Relaxed structures from a DFT study of Cl on C's site in SiC (P63mc)

They can include metastable forms and reference structures, such as a clean host or a free molecule. Learned potentials proposed many of the starting structures, and made any amorphous part.

A periodic cell (C199ClSi200, charge +1), relaxed in HSE06:
400
Lattice="15.3638 0 0 -7.6819 13.3055 0 0 0 20.1123" pbc="T T T"
Si 7.682 7.984 -0.001
Si -6.146 10.644 -0.002
Si 6.146 10.644 -0.002
C 6.145 0 1.884
C 9.218 0 1.884
C 1.538 2.66 1.881
C 4.611 2.661 1.881
C 7.682 2.662 1.884
C 10.752 2.661 1.881
C 13.826 2.66 1.881
C 0 5.324 1.88
C 3.075 5.323 1.881
C 6.146 5.323 1.884
C 9.217 5.323 1.884
C 12.289 5.323 1.881
C -4.61 7.984 1.885
C -1.538 7.985 1.881
C 1.538 7.985 1.881
C 4.61 7.984 1.885
C 7.682 7.983 1.886
C -6.146 10.644 1.886
C -3.074 10.644 1.884
C 0 10.645 1.884
C 3.073 10.644 1.884
C 6.146 10.643 1.886
C -4.609 13.303 1.882
C 4.609 13.303 1.882
C 7.682 13.303 1.883
Si 0 1.77 2.496
Si 3.078 1.771 2.498
Si 6.147 1.773 2.509
Si 9.216 1.773 2.509
Si 12.285 1.771 2.498
Si -1.539 4.437 2.496
Si 1.539 4.437 2.496
Si 4.611 4.435 2.507
Si 7.682 4.436 2.511
Si 10.752 4.435 2.507
Si -3.074 7.098 2.509
Si 0 7.103 2.5
Si 3.073 7.098 2.509
Si 6.145 7.097 2.512
Si 9.218 7.097 2.512
Si -4.609 9.757 2.512
Si -1.537 9.758 2.509
Si 1.536 9.759 2.509
Si 4.609 9.757 2.512
Si 7.682 9.756 2.513
Si -6.145 12.416 2.509
Si -3.071 12.417 2.51
Si 0 12.419 2.509
Si 3.071 12.417 2.51
Si 6.145 12.416 2.509
C 0 1.771 4.395
C 3.084 1.767 4.394
C 6.147 1.773 4.402
C 9.216 1.773 4.402
C 12.28 1.767 4.394
C -1.539 4.436 4.393
C 1.538 4.436 4.393
C 4.611 4.433 4.4
C 7.682 4.435 4.404
C 10.752 4.433 4.4
C -3.073 7.097 4.403
C 0 7.108 4.393
C 3.072 7.097 4.403
C 6.145 7.096 4.406
C 9.219 7.096 4.406
C -4.609 9.757 4.406
C -1.536 9.759 4.401
C 1.536 9.759 4.401
C 4.608 9.757 4.406
C 7.682 9.757 4.406
C -6.145 12.417 4.405
C -3.071 12.417 4.403
C 0 12.42 4.4
C 3.07 12.417 4.403
C 6.145 12.417 4.405
Si 6.147 -0.001 5.022
Si 9.216 -0.001 5.022
Si 1.554 2.651 4.971
Si 4.617 2.661 5.018
Si 7.682 2.661 5.022
Si 10.746 2.661 5.018
Si 13.809 2.651 4.971
Si 0 5.343 4.976
Si 3.08 5.324 5.015
Si 6.147 5.323 5.024
Si 9.216 5.323 5.024
Si 12.283 5.324 5.015
Si -4.61 7.984 5.027
Si -1.54 7.989 5.023
Si 1.539 7.989 5.023
Si 4.609 7.984 5.027
Si 7.682 7.982 5.026
Si -3.071 10.642 5.025
Si 0 10.648 5.02
Si 3.071 10.642 5.025
Si 6.145 10.64 5.025
Si 9.219 10.64 5.025
Si -4.604 13.298 5.019
Si 4.604 13.298 5.019
Si 7.682 13.298 5.018
C 6.147 0 6.91
C 9.217 0 6.91
C 1.552 2.65 6.887
C 13.812 2.65 6.887
C 4.611 2.658 6.909
C 7.682 2.659 6.909
C 10.753 2.658 6.909
C 0 5.337 6.886
C 3.076 5.319 6.904
C 6.146 5.321 6.911
C 9.218 5.321 6.911
C 12.287 5.319 6.904
C -4.607 7.983 6.914
C -1.534 7.983 6.907
C 1.534 7.984 6.907
C 4.606 7.983 6.914
C 7.682 7.983 6.913
C -6.145 10.643 6.913
C -3.07 10.643 6.91
C 3.069 10.643 6.91
C 6.144 10.643 6.913
C 0 10.65 6.901
C -7.682 13.303 6.916
C -4.606 13.303 6.91
C 4.605 13.303 6.909
Si 0 3.548 7.197
Si 1.543 0.868 7.526
Si 4.616 0.883 7.538
Si 7.682 0.886 7.541
Si 10.747 0.883 7.538
Si 13.821 0.868 7.526
Si 6.151 3.55 7.538
Si 9.213 3.55 7.538
Si 3.09 3.554 7.525
Si 12.274 3.554 7.525
Si -1.553 6.217 7.537
Si 1.553 6.217 7.537
Si 4.613 6.212 7.543
Si 7.682 6.21 7.542
Si 10.75 6.212 7.543
Si 0 8.882 7.539
Si 6.144 8.867 7.544
Si 9.219 8.867 7.544
Si -4.605 11.522 7.539
Si -1.534 11.53 7.541
Si 1.534 11.53 7.541
Si 4.604 11.522 7.539
Si 7.682 11.52 7.542
Si -3.07 8.871 7.553
Si 3.07 8.871 7.553
C 1.548 0.853 9.428
C 4.614 0.884 9.434
C 7.682 0.889 9.434
C 10.749 0.884 9.434
C 13.815 0.852 9.428
C 3.1 3.546 9.429
C 12.264 3.546 9.429
Cl 0 3.559 9.443
C 6.155 3.552 9.431
C 9.208 3.552 9.431
C -1.591 6.222 9.406
C 1.591 6.222 9.406
C 4.612 6.207 9.434
C 7.682 6.209 9.433
C 10.751 6.206 9.434
C -3.07 8.879 9.44
C 0 8.912 9.415
C 3.07 8.879 9.44
C 6.145 8.866 9.434
C 9.219 8.866 9.434
C -4.606 11.518 9.431
C -1.539 11.538 9.433
C 1.538 11.538 9.433
C 4.606 11.518 9.431
C 7.682 11.527 9.434
Si 4.653 2.652 10.064
Si 7.682 2.659 10.059
Si 10.71 2.652 10.064
Si -3.08 5.336 10.066
Si 3.08 5.336 10.066
Si 6.148 5.328 10.059
Si 9.215 5.328 10.059
Si -4.601 7.987 10.058
Si -1.504 7.999 10.089
Si 1.504 8 10.089
Si 4.6 7.987 10.058
Si 7.682 7.982 10.057
Si -3.067 10.638 10.059
Si 3.066 10.638 10.059
Si 6.142 10.634 10.058
Si 9.221 10.634 10.058
Si 0 10.657 10.056
Si -4.575 13.264 10.063
Si -1.529 13.3 10.06
Si 1.529 13.3 10.06
Si 4.575 13.264 10.063
Si 7.682 13.281 10.071
Si 1.841 2.479 10.181
Si 13.523 2.48 10.181
Si 0 6.013 10.315
C 6.147 0.002 11.945
C 9.216 0.002 11.945
C 4.617 2.661 11.946
C 7.682 2.662 11.943
C 10.746 2.661 11.947
C -3.072 5.323 11.945
C 3.072 5.323 11.945
C 6.146 5.322 11.942
C 9.217 5.322 11.942
C 4.615 7.982 11.942
C 7.682 7.982 11.941
C 10.749 7.982 11.942
C -6.145 10.642 11.942
C 0 10.647 11.946
C 6.145 10.642 11.942
C -3.076 10.653 11.944
C 3.075 10.653 11.944
C -4.604 13.3 11.945
C 4.604 13.3 11.946
C 7.682 13.301 11.944
C 1.552 2.647 11.966
C 13.811 2.647 11.966
C 0 5.29 12.007
C -1.571 8.013 11.972
C 1.571 8.013 11.972
Si 0 7.133 12.533
Si 0 1.759 12.583
Si 3.107 1.754 12.603
Si 6.153 1.772 12.579
Si 9.21 1.772 12.579
Si 12.257 1.754 12.603
Si -1.54 4.441 12.587
Si 1.54 4.441 12.587
Si 4.613 4.439 12.577
Si 7.682 4.437 12.574
Si 10.751 4.439 12.577
Si -3.078 7.111 12.583
Si 3.078 7.111 12.583
Si 6.146 7.098 12.571
Si 9.217 7.098 12.571
Si -4.605 9.755 12.573
Si -1.545 9.768 12.586
Si 1.545 9.768 12.586
Si 4.604 9.755 12.573
Si 7.682 9.754 12.573
Si -6.141 12.408 12.577
Si -3.066 12.414 12.578
Si 0 12.417 12.575
Si 3.065 12.414 12.578
Si 6.14 12.408 12.577
C 0 1.776 14.462
C 3.077 1.771 14.476
C 6.147 1.775 14.467
C 9.217 1.775 14.467
C 12.286 1.771 14.476
C -1.542 4.433 14.469
C 1.541 4.433 14.469
C 4.61 4.435 14.465
C 7.682 4.436 14.464
C 10.753 4.435 14.465
C -3.075 7.095 14.471
C 0 7.11 14.458
C 3.074 7.095 14.471
C 6.146 7.097 14.463
C 9.218 7.097 14.463
C -4.608 9.758 14.464
C -1.536 9.767 14.474
C 1.535 9.767 14.474
C 4.608 9.758 14.464
C 7.682 9.758 14.463
C -6.145 12.419 14.464
C -3.072 12.42 14.467
C 0 12.422 14.466
C 3.072 12.42 14.467
C 6.145 12.419 14.464
Si 6.147 0 15.089
Si 9.217 0 15.089
Si -1.538 2.665 15.091
Si 1.538 2.665 15.091
Si 4.615 2.664 15.092
Si 7.682 2.663 15.088
Si 10.748 2.664 15.092
Si 0 5.337 15.076
Si 3.076 5.325 15.091
Si 6.147 5.325 15.085
Si 9.217 5.325 15.085
Si 12.288 5.325 15.091
Si -4.609 7.983 15.087
Si -1.532 7.987 15.083
Si 1.531 7.987 15.084
Si 4.609 7.983 15.087
Si 7.682 7.983 15.085
Si -6.145 10.641 15.086
Si -3.072 10.645 15.089
Si 0 10.649 15.092
Si 3.072 10.645 15.089
Si 6.144 10.641 15.086
Si -4.607 13.3 15.093
Si 4.606 13.3 15.093
Si 7.682 13.303 15.088
C 0 0 16.97
C 3.072 -0.001 16.974
C 6.145 0.001 16.973
C 9.218 0.001 16.973
C 12.291 -0.001 16.974
C -1.537 2.66 16.972
C 1.536 2.66 16.972
C 4.61 2.662 16.974
C 7.682 2.662 16.972
C 10.754 2.662 16.974
C -3.074 5.322 16.974
C 0 5.324 16.966
C 3.074 5.322 16.974
C 6.146 5.323 16.97
C 9.218 5.323 16.97
C -4.611 7.984 16.972
C -1.538 7.986 16.972
C 1.538 7.986 16.972
C 4.61 7.984 16.972
C 7.682 7.984 16.97
C -6.146 10.645 16.97
C -3.074 10.646 16.974
C 0 10.647 16.976
C 3.074 10.646 16.974
C 6.146 10.645 16.97
Si 1.536 0.887 17.599
Si 4.61 0.887 17.6
Si 7.682 0.888 17.6
Si 10.754 0.887 17.6
Si 13.827 0.887 17.599
Si 3.073 3.55 17.599
Si 12.29 3.55 17.599
Si 0 3.552 17.596
Si 6.146 3.55 17.6
Si 9.217 3.55 17.6
Si -1.536 6.212 17.596
Si 1.536 6.212 17.596
Si 4.61 6.211 17.599
Si 7.682 6.211 17.598
Si 10.754 6.211 17.599
Si -3.073 8.871 17.599
Si 0 8.871 17.598
Si 3.073 8.871 17.599
Si 6.146 8.87 17.599
Si 9.218 8.87 17.599
Si -4.61 11.53 17.601
Si -1.537 11.532 17.601
Si 1.536 11.532 17.601
Si 4.609 11.53 17.601
Si 7.682 11.53 17.598
C 1.536 0.886 19.49
C 4.609 0.887 19.49
C 7.682 0.888 19.491
C 10.755 0.887 19.49
C 13.828 0.886 19.49
C 0 3.549 19.488
C 3.073 3.548 19.49
C 6.146 3.549 19.49
C 9.217 3.549 19.49
C 12.29 3.548 19.49
C -1.537 6.21 19.488
C 1.537 6.21 19.488
C 4.61 6.21 19.49
C 7.682 6.21 19.49
C 10.753 6.21 19.49
C -3.074 8.871 19.491
C 0 8.871 19.49
C 3.074 8.871 19.491
C 6.146 8.871 19.491
C 9.217 8.871 19.491
C -4.61 11.531 19.491
C -1.537 11.532 19.492
C 1.537 11.532 19.492
C 4.61 11.531 19.491
C 7.682 11.531 19.49
Si 6.145 0 20.11
Si 9.218 0 20.11
Si -1.537 2.661 20.104
Si 1.537 2.661 20.104
Si 4.61 2.661 20.107
Si 7.682 2.662 20.11
Si 10.753 2.661 20.107
Si -3.074 5.324 20.106
Si 0 5.324 20.104
Si 3.074 5.324 20.106
Si 6.146 5.324 20.11
Si 9.217 5.324 20.11
Si -4.61 7.984 20.11
Si -1.537 7.985 20.107
Si 1.537 7.985 20.107
Si 4.61 7.984 20.11
Si -3.073 10.644 20.11
Si 0 10.645 20.109
Si 3.073 10.644 20.11
Si -7.682 13.303 20.107
Si -4.609 13.304 20.108
Si 4.609 13.304 20.108

A periodic cell (C199ClSi200, charge +3), relaxed in DD-r2SCAN (15.1% exact exchange):
400
Lattice="15.3472 0 0 -7.6736 13.291 0 0 0 20.0951" pbc="T T T"
C 3.053 0.004 1.868
C 6.138 0 1.938
C 9.223 0.004 1.868
C 12.28 0.001 1.881
C 15.344 0.001 1.881
C -1.535 2.659 1.882
C 1.531 2.66 1.88
C 4.592 2.67 1.867
C 7.684 2.67 1.867
C 10.745 2.66 1.88
C -3.069 5.316 1.882
C -0.001 5.316 1.882
C 3.067 5.319 1.881
C 6.138 5.319 1.882
C 9.21 5.319 1.881
C -1.535 7.972 1.88
C 1.535 7.972 1.881
C 4.604 7.975 1.883
C 7.673 7.975 1.883
C 10.742 7.972 1.881
C -3.074 10.618 1.868
C 0.004 10.618 1.868
C 3.07 10.632 1.882
C 6.138 10.633 1.883
C 9.206 10.632 1.882
Si 6.138 1.835 2.448
Si -3.124 12.374 2.448
Si 0.053 12.374 2.448
Si -0.004 1.773 2.505
Si 3.06 1.778 2.493
Si 9.217 1.778 2.493
Si 12.28 1.773 2.505
Si -1.535 4.431 2.507
Si 1.532 4.433 2.505
Si 4.6 4.444 2.501
Si 7.677 4.444 2.501
Si 10.745 4.433 2.505
Si -3.071 7.086 2.505
Si 0 7.086 2.505
Si 3.071 7.09 2.505
Si 6.138 7.092 2.508
Si 9.206 7.09 2.505
Si -4.614 9.737 2.501
Si -1.535 9.737 2.493
Si 1.544 9.737 2.501
Si 4.606 9.746 2.508
Si 7.67 9.746 2.508
Si -6.153 12.402 2.501
Si 3.082 12.402 2.501
Si 6.138 12.403 2.505
Si 6.138 0 4.432
C -0.002 1.772 4.4
C 3.065 1.774 4.394
C 6.138 1.809 4.363
C 9.211 1.774 4.394
C 12.278 1.772 4.4
C -1.535 4.431 4.401
C 1.534 4.432 4.4
C 4.603 4.432 4.4
C 7.674 4.431 4.4
C 10.743 4.432 4.4
C -3.071 7.088 4.4
C 0 7.088 4.4
C 3.071 7.09 4.398
C 6.138 7.088 4.402
C 9.206 7.09 4.398
C -4.605 9.746 4.4
C -1.535 9.743 4.394
C 1.535 9.746 4.4
C 4.603 9.748 4.402
C 7.674 9.748 4.402
C -6.14 12.406 4.4
C -3.101 12.387 4.363
C 0.031 12.387 4.363
C 3.07 12.405 4.4
C 6.138 12.403 4.398
Si 3.048 0.013 5
Si 9.228 0.013 5
Si 12.285 0.001 5.015
Si 15.339 0.001 5.015
Si -1.535 2.661 5.019
Si 1.523 2.665 5.016
Si 4.582 2.67 4.999
Si 7.695 2.67 4.999
Si 10.754 2.665 5.016
Si -3.068 5.316 5.019
Si -0.002 5.316 5.019
Si 3.064 5.323 5.015
Si 6.138 5.321 5.02
Si 9.212 5.323 5.015
Si -1.535 7.962 5.016
Si 1.537 7.968 5.015
Si 4.605 7.976 5.021
Si 7.672 7.976 5.021
Si 10.74 7.968 5.015
Si -3.069 10.609 5
Si -0.002 10.609 5
Si 3.072 10.631 5.02
Si 6.138 10.632 5.021
Si 9.204 10.631 5.02
Cl 6.138 0.001 6.842
C -1.535 2.658 6.906
C 1.53 2.661 6.907
C 4.595 2.681 6.901
C 7.682 2.681 6.901
C 10.746 2.661 6.907
C -3.071 5.317 6.906
C 0 5.317 6.906
C 3.068 5.33 6.902
C 6.138 5.314 6.908
C 9.208 5.33 6.902
C -1.535 7.971 6.907
C 1.545 7.968 6.902
C 4.605 7.976 6.906
C 7.671 7.976 6.906
C 10.732 7.968 6.902
C -6.137 10.635 6.908
C -3.085 10.614 6.901
C 0.015 10.614 6.901
C 3.067 10.635 6.908
C 6.138 10.631 6.906
C -4.629 13.288 6.901
C 1.558 13.288 6.901
C 4.615 13.285 6.902
C 7.662 13.286 6.902
Si 1.48 0.894 7.542
Si 10.797 0.894 7.542
Si 13.812 0.889 7.54
Si -0.009 3.55 7.54
Si 12.286 3.55 7.54
Si 3.035 3.588 7.542
Si 9.241 3.588 7.542
Si -1.535 6.193 7.54
Si 1.532 6.202 7.54
Si 4.604 6.211 7.541
Si 7.672 6.211 7.541
Si 10.745 6.202 7.54
Si -3.091 8.81 7.542
Si 0.021 8.81 7.542
Si 3.076 8.858 7.541
Si 6.138 8.861 7.539
Si 9.201 8.858 7.541
Si 4.61 11.515 7.541
Si 7.667 11.515 7.541
Si 6.138 3.566 7.56
Si -4.623 11.509 7.56
Si 1.552 11.509 7.56
Si 4.299 1.062 7.658
Si 7.978 1.062 7.658
Si -1.535 11.167 7.658
C 1.53 0.886 9.428
C 4.586 0.896 9.444
C 7.69 0.896 9.444
C 10.747 0.886 9.428
C 13.812 0.887 9.427
C -0.001 3.545 9.426
C 3.067 3.549 9.428
C 6.138 3.546 9.438
C 9.21 3.549 9.428
C 12.278 3.545 9.426
C -1.535 6.202 9.426
C 1.534 6.203 9.426
C 4.603 6.204 9.428
C 7.673 6.204 9.428
C 10.743 6.203 9.426
C -3.072 8.857 9.428
C 0.002 8.857 9.428
C 3.069 8.86 9.428
C 6.138 8.861 9.427
C 9.207 8.861 9.428
C -4.605 11.519 9.438
C -1.535 11.5 9.444
C 1.535 11.519 9.438
C 4.604 11.519 9.428
C 7.672 11.519 9.428
Si 6.138 0 10.05
Si -1.535 2.659 10.054
Si 1.526 2.663 10.059
Si 4.599 2.691 10.082
Si 7.677 2.691 10.082
Si 10.751 2.663 10.059
Si -3.069 5.317 10.054
Si -0.001 5.317 10.054
Si 3.068 5.326 10.058
Si 6.138 5.331 10.06
Si 9.209 5.326 10.058
Si -1.535 7.966 10.059
Si 1.542 7.969 10.058
Si 4.606 7.977 10.055
Si 7.67 7.977 10.055
Si 10.735 7.969 10.058
Si -3.096 10.613 10.082
Si 0.026 10.613 10.082
Si 3.081 10.626 10.06
Si 6.138 10.63 10.055
Si 9.196 10.626 10.06
Si -4.635 13.279 10.082
Si 1.565 13.279 10.082
Si 4.612 13.288 10.058
Si 7.664 13.288 10.058
C -0.001 0 11.934
C 3.066 0.001 11.943
C 6.138 0 11.916
C 9.211 0 11.943
C 12.278 0 11.934
C -1.535 2.659 11.932
C 1.534 2.659 11.934
C 4.602 2.661 11.943
C 7.675 2.661 11.943
C 10.743 2.659 11.934
C -3.07 5.317 11.932
C -0.001 5.317 11.932
C 3.069 5.317 11.934
C 6.138 5.318 11.936
C 9.208 5.317 11.934
C -4.605 7.975 11.934
C -1.535 7.974 11.934
C 1.535 7.975 11.934
C 4.604 7.975 11.933
C 7.673 7.975 11.933
C -3.071 10.631 11.943
C 0.001 10.631 11.943
C 3.07 10.633 11.936
C 6.138 10.633 11.933
C 9.207 10.633 11.936
Si -0.003 1.773 12.566
Si 3.063 1.776 12.573
Si 6.138 1.776 12.569
Si 9.214 1.776 12.573
Si 12.28 1.773 12.566
Si -1.535 4.431 12.565
Si 1.533 4.433 12.566
Si 4.603 4.439 12.573
Si 7.674 4.439 12.573
Si 10.744 4.433 12.566
Si -3.071 7.087 12.566
Si 0.001 7.087 12.566
Si 3.071 7.09 12.567
Si 6.138 7.092 12.567
Si 9.206 7.09 12.567
Si -4.611 9.742 12.573
Si -1.535 9.74 12.573
Si 1.541 9.742 12.573
Si 4.606 9.745 12.567
Si 7.67 9.746 12.567
Si -6.147 12.402 12.573
Si -3.073 12.404 12.569
Si 0.003 12.404 12.569
Si 3.076 12.402 12.573
Si 6.138 12.403 12.567
C -0.001 1.772 14.451
C 3.068 1.773 14.454
C 6.138 1.771 14.45
C 9.208 1.773 14.454
C 12.277 1.772 14.451
C -1.535 4.431 14.451
C 1.534 4.431 14.451
C 4.604 4.431 14.455
C 7.673 4.431 14.455
C 10.742 4.431 14.451
C -3.07 7.089 14.451
C 0 7.089 14.451
C 3.069 7.089 14.452
C 6.138 7.089 14.452
C 9.207 7.089 14.452
C -4.605 9.747 14.455
C -1.535 9.746 14.454
C 1.535 9.747 14.455
C 4.604 9.747 14.452
C 7.673 9.747 14.452
C -6.14 12.405 14.455
C -3.068 12.406 14.45
C -0.002 12.406 14.45
C 3.069 12.405 14.455
C 6.138 12.405 14.452
Si 3.068 0.001 15.074
Si 6.138 0 15.075
Si 9.209 0.001 15.074
Si 12.279 0.001 15.074
Si 15.345 0.001 15.074
Si -1.535 2.659 15.073
Si 1.531 2.66 15.073
Si 4.602 2.659 15.074
Si 7.674 2.659 15.074
Si 10.745 2.66 15.073
Si -3.069 5.316 15.073
Si -0.001 5.316 15.073
Si 3.068 5.318 15.074
Si 6.138 5.319 15.075
Si 9.209 5.318 15.074
Si -1.535 7.972 15.073
Si 1.535 7.973 15.074
Si 4.604 7.975 15.075
Si 7.673 7.975 15.074
Si 10.742 7.973 15.074
Si -3.07 10.632 15.074
Si 0 10.632 15.074
Si 3.071 10.632 15.076
Si 6.138 10.633 15.075
Si 9.206 10.632 15.075
C -0.001 0 16.955
C 3.069 0.001 16.957
C 6.138 0 16.957
C 9.207 0.001 16.957
C 12.278 0 16.955
C -1.535 2.659 16.955
C 1.533 2.659 16.954
C 4.604 2.658 16.957
C 7.673 2.658 16.957
C 10.744 2.659 16.954
C -3.07 5.317 16.955
C -0.001 5.317 16.955
C 3.069 5.318 16.955
C 6.138 5.318 16.956
C 9.208 5.318 16.955
C -4.605 7.974 16.955
C -1.535 7.974 16.954
C 1.535 7.974 16.955
C 4.604 7.975 16.956
C 7.673 7.975 16.956
C -3.07 10.634 16.957
C -0.001 10.634 16.957
C 3.07 10.633 16.956
C 6.138 10.633 16.956
C 9.207 10.633 16.956
Si 1.531 0.888 17.578
Si 4.604 0.886 17.58
Si 7.673 0.886 17.58
Si 10.746 0.888 17.578
Si 13.812 0.887 17.581
Si -0.002 3.545 17.581
Si 3.066 3.547 17.578
Si 6.138 3.548 17.579
Si 9.211 3.547 17.578
Si 12.278 3.545 17.581
Si -1.535 6.201 17.581
Si 1.533 6.202 17.581
Si 4.603 6.204 17.582
Si 7.673 6.204 17.582
Si 10.743 6.202 17.581
Si -3.07 8.858 17.578
Si 0 8.858 17.578
Si 3.07 8.86 17.582
Si 6.138 8.861 17.583
Si 9.207 8.86 17.582
Si -4.607 11.518 17.579
Si -1.535 11.52 17.58
Si 1.537 11.518 17.579
Si 4.605 11.519 17.582
Si 7.672 11.519 17.582
C 1.53 0.889 19.468
C 4.605 0.886 19.48
C 7.672 0.886 19.48
C 10.746 0.889 19.468
C 13.812 0.887 19.473
C -0.002 3.545 19.472
C 3.065 3.547 19.468
C 6.138 3.547 19.47
C 9.212 3.547 19.468
C 12.278 3.545 19.472
C -1.535 6.201 19.472
C 1.533 6.202 19.473
C 4.603 6.203 19.473
C 7.673 6.203 19.473
C 10.743 6.202 19.472
C -3.07 8.857 19.468
C -0.001 8.857 19.468
C 3.069 8.86 19.473
C 6.138 8.861 19.474
C 9.208 8.86 19.473
C -4.606 11.518 19.47
C -1.535 11.521 19.48
C 1.536 11.518 19.47
C 4.604 11.519 19.473
C 7.672 11.519 19.473
Si 3.059 0.001 20.074
Si 6.138 0 20.084
Si 9.218 0.001 20.074
Si 12.28 0 20.087
Si 15.344 0 20.087
Si -1.535 2.659 20.089
Si 1.53 2.661 20.085
Si 4.598 2.667 20.074
Si 7.678 2.667 20.074
Si 10.746 2.661 20.085
Si -3.07 5.316 20.089
Si -0.001 5.316 20.089
Si 3.068 5.319 20.087
Si 6.138 5.321 20.087
Si 9.209 5.319 20.087
Si -1.535 7.971 20.085
Si 1.536 7.973 20.087
Si 4.604 7.976 20.09
Si 7.672 7.976 20.09
Si 10.741 7.973 20.087
Si -3.075 10.624 20.074
Si 0.004 10.624 20.074
Si 3.072 10.631 20.087
Si 6.138 10.632 20.09
Si 9.204 10.631 20.087
